Relaxed structures from a DFT study of the aqueous cleavage of the Si-Si bond of Si(AsH2)(SiH3)(OH)-SiH3 (a cluster model of silicon with arsenic) by OH⁻; 3 further explicit waters

They can include metastable forms and fragments. Learned potentials proposed many of the starting structures.

The reactants' complex (1 As, 16 H, 5 O and 3 Si atoms, charge -1, singlet), relaxed in B3LYP-D4 in a continuum of water:
25
pbc="F F F"
O 0.702 0.155 -0.156
Si -0.89 0.122 -0.449
Si -2.139 1.321 1.148
As -1.694 -2.151 -0.437
Si -1.444 0.951 -2.589
O 2.292 1.221 -1.991
O 1.486 1.005 2.209
O 2.355 -1.61 2.763
O 1.918 -2.194 0.044
H 1.691 0.806 -1.305
H -2 0.717 2.503
H -3.587 1.298 0.796
H -1.734 2.753 1.26
H -1.828 -2.22 1.083
H -3.152 -1.743 -0.633
H -1.045 2.377 -2.761
H -2.914 0.871 -2.826
H -0.777 0.173 -3.671
H 2.366 0.554 -2.688
H 1.196 0.724 1.287
H 2.195 1.649 2.067
H 2.096 -0.665 2.685
H 2.232 -1.943 1.846
H 1.449 -1.313 -0.068
H 1.228 -2.857 -0.116

The products' complex (1 As, 16 H, 5 O and 3 Si atoms, charge -1, singlet), relaxed in B3LYP-D4 in a continuum of water:
25
pbc="F F F"
O 1.463 0.787 0.494
Si 0.636 0.6 -0.945
Si -0.433 2.675 -1.271
As 2.334 0.256 -2.614
Si -1.479 -0.36 2.721
O -2.96 -0.126 -1.076
O 0.383 -2.851 0.162
O -0.377 -0.638 -0.98
O 2.519 -1.616 1.311
H 1.912 -0.029 0.829
H -1.471 2.976 -0.241
H 0.54 3.806 -1.25
H -1.111 2.713 -2.598
H 2.852 1.692 -2.586
H 1.398 0.527 -3.788
H -2.301 -0.275 3.955
H -1.852 -1.585 1.974
H -0.047 -0.423 3.095
H -1.973 -0.317 -1.018
H -0.288 -3.069 0.825
H 0.046 -2.005 -0.288
H -1.731 0.836 1.883
H -3.146 0.44 -0.314
H 3.303 -1.853 0.793
H 1.782 -2.161 0.926

An intermediate (1 As, 16 H, 5 O and 3 Si atoms, charge -1, singlet), relaxed in B3LYP-D4 in a continuum of water:
25
pbc="F F F"
O -0.516 1.081 -0.888
Si -0.728 0.113 0.505
Si 1.017 -1.235 1.312
As 0.683 2.129 1.644
Si -2.449 0.563 2.036
O -1.569 -1.105 -0.495
O -0.09 -2.121 -2.519
O 2.056 1.673 -1.615
O 2.451 -0.951 -2.58
H -1.922 -1.851 0.013
H 0.846 -2.709 1.118
H 1.185 -1.013 2.777
H 2.317 -0.882 0.674
H -0.337 3.232 1.357
H 0.242 2.002 3.103
H -2.956 1.958 1.896
H -1.957 0.407 3.433
H -3.653 -0.322 1.916
H -0.661 -1.759 -1.789
H -0.566 -1.911 -3.336
H -0.921 0.688 -1.678
H 2.509 1.864 -0.778
H 1.118 1.522 -1.342
H 2.356 -0.039 -2.228
H 1.545 -1.333 -2.54

An intermediate (1 As, 16 H, 5 O and 3 Si atoms, charge -1, singlet), relaxed in B3LYP-D4 in a continuum of water:
25
pbc="F F F"
O 1.668 0.723 0.596
Si 0.305 0.831 -0.327
Si -0.514 3.011 -0.026
As 0.84 0.311 -2.588
Si -2.784 0.86 2.397
O 1.846 -2.928 -1.486
O -0.559 -2.978 -0.186
O -0.839 -0.292 0.093
O 3.213 -1.463 0.369
H 2.239 -0.093 0.527
H -0.648 3.405 1.403
H 0.414 3.98 -0.675
H -1.843 3.152 -0.68
H 1.609 1.609 -2.811
H -0.469 0.881 -3.125
H -2.123 1.471 3.629
H -3.674 2.047 2.043
H -3.839 0.034 3.129
H 1.717 -2.244 -2.165
H -1.295 -3.293 -0.732
H -0.712 -2.005 -0.082
H -1.488 0.006 0.845
H 0.958 -3.002 -1.052
H 3.229 -1.973 1.193
H 2.75 -2.048 -0.287
